Relaxed surfaces of Nb3B4 (Immm)

Miller indices refer to the conventional cell with roughly a = 3.2 Å, b = 3.3 Å, c = 14.2 Å. A slab's termination, or an adsorbate's site, needn't be the most stable one. Unless it was free, the lattice is the bulk crystal's, which may come from another functional.

A (010) slab (24 B and 18 Nb atoms), relaxed in RPBE:
42
Lattice="3.1642 0 0 0 14.1855 0 0 0 23.0876" pbc="T T F"
B 0 6.208 7.397
B 0 7.977 7.397
Nb 0 0 7.539
Nb 1.582 2.624 7.471
B 1.582 5.343 7.511
B 1.582 8.843 7.511
Nb 1.582 11.562 7.471
B 1.582 0.917 9.026
B 0 1.889 9.034
Nb 0 4.453 9.001
Nb 0 9.733 9.001
B 0 12.297 9.034
B 1.582 13.269 9.026
Nb 1.582 7.093 9.119
Nb 0 0 10.71
Nb 1.582 2.622 10.714
B 1.582 5.221 10.715
B 0 6.179 10.72
B 0 8.007 10.72
B 1.582 8.965 10.715
Nb 1.582 11.564 10.714
B 1.582 0.914 12.368
B 0 1.872 12.373
Nb 0 4.471 12.373
Nb 1.582 7.093 12.378
Nb 0 9.714 12.373
B 0 12.314 12.373
B 1.582 13.272 12.368
Nb 0 0 13.969
Nb 1.582 2.64 14.087
B 1.582 5.204 14.054
B 0 6.176 14.062
B 0 8.009 14.062
B 1.582 8.982 14.054
Nb 1.582 11.546 14.087
Nb 1.582 7.093 15.548
B 0 1.75 15.577
Nb 0 4.469 15.617
Nb 0 9.717 15.617
B 0 12.436 15.577
B 1.582 0.885 15.691
B 1.582 13.301 15.691

A (010) slab with O added as an adsorbate (48 B, 36 Nb and 1 O atoms), relaxed in RPBE with the first 42 atoms held:
85
Lattice="6.3284 0 0 0 14.1855 0 0 0 23.0876" pbc="T T F"
B 0 6.208 6.147
B 3.164 6.208 6.147
B 0 7.977 6.147
B 3.164 7.977 6.147
Nb 1.582 2.624 6.221
Nb 4.746 2.624 6.221
Nb 1.582 11.562 6.221
Nb 4.746 11.562 6.221
Nb 0 0 6.289
Nb 3.164 0 6.289
B 1.582 5.343 6.261
B 4.746 5.343 6.261
B 1.582 8.843 6.261
B 4.746 8.843 6.261
B 1.582 0.917 7.776
B 4.746 0.917 7.776
B 0 1.889 7.784
B 3.164 1.889 7.784
Nb 0 4.453 7.751
Nb 3.164 4.453 7.751
Nb 0 9.733 7.751
Nb 3.164 9.733 7.751
B 0 12.297 7.784
B 3.164 12.297 7.784
B 1.582 13.269 7.776
B 4.746 13.269 7.776
Nb 1.582 7.093 7.869
Nb 4.746 7.093 7.869
Nb 0 0 9.46
Nb 3.164 0 9.46
Nb 1.582 2.622 9.464
Nb 4.746 2.622 9.464
B 1.582 5.221 9.465
B 4.746 5.221 9.465
B 0 6.179 9.47
B 3.164 6.179 9.47
B 0 8.007 9.47
B 3.164 8.007 9.47
B 1.582 8.965 9.465
B 4.746 8.965 9.465
Nb 1.582 11.564 9.464
Nb 4.746 11.564 9.464
B 1.582 0.914 11.116
B 4.746 0.914 11.116
B 3.165 1.873 11.121
B 6.327 1.873 11.121
Nb 3.167 4.469 11.123
Nb 6.326 4.469 11.123
Nb 1.582 7.093 11.123
Nb 4.746 7.091 11.128
Nb 0.003 9.712 11.122
Nb 3.161 9.712 11.122
B 0 12.314 11.125
B 3.164 12.314 11.125
B 1.582 13.272 11.116
B 4.746 13.273 11.118
Nb 0.002 0.004 12.717
Nb 3.162 0.004 12.717
Nb 1.582 2.643 12.824
B 1.582 5.199 12.753
B 4.746 5.192 12.815
B 3.169 6.171 12.802
B 6.324 6.171 12.802
B 0.005 8.003 12.807
B 3.159 8.003 12.807
B 1.582 8.982 12.794
B 4.746 8.984 12.793
Nb 1.582 11.546 12.838
Nb 4.746 11.549 12.841
Nb 4.746 2.624 12.857
B 3.166 1.751 14.326
B 6.327 1.751 14.326
Nb 1.582 7.045 14.346
Nb 4.746 7.112 14.277
B -0.001 12.435 14.327
B 3.165 12.435 14.327
Nb 0.057 4.51 14.42
Nb 3.108 4.51 14.42
Nb 0.009 9.701 14.359
Nb 3.155 9.701 14.359
B 1.582 13.303 14.442
B 4.746 13.307 14.444
B 1.582 0.89 14.451
B 4.746 0.876 14.453
O 1.582 5.268 15.592
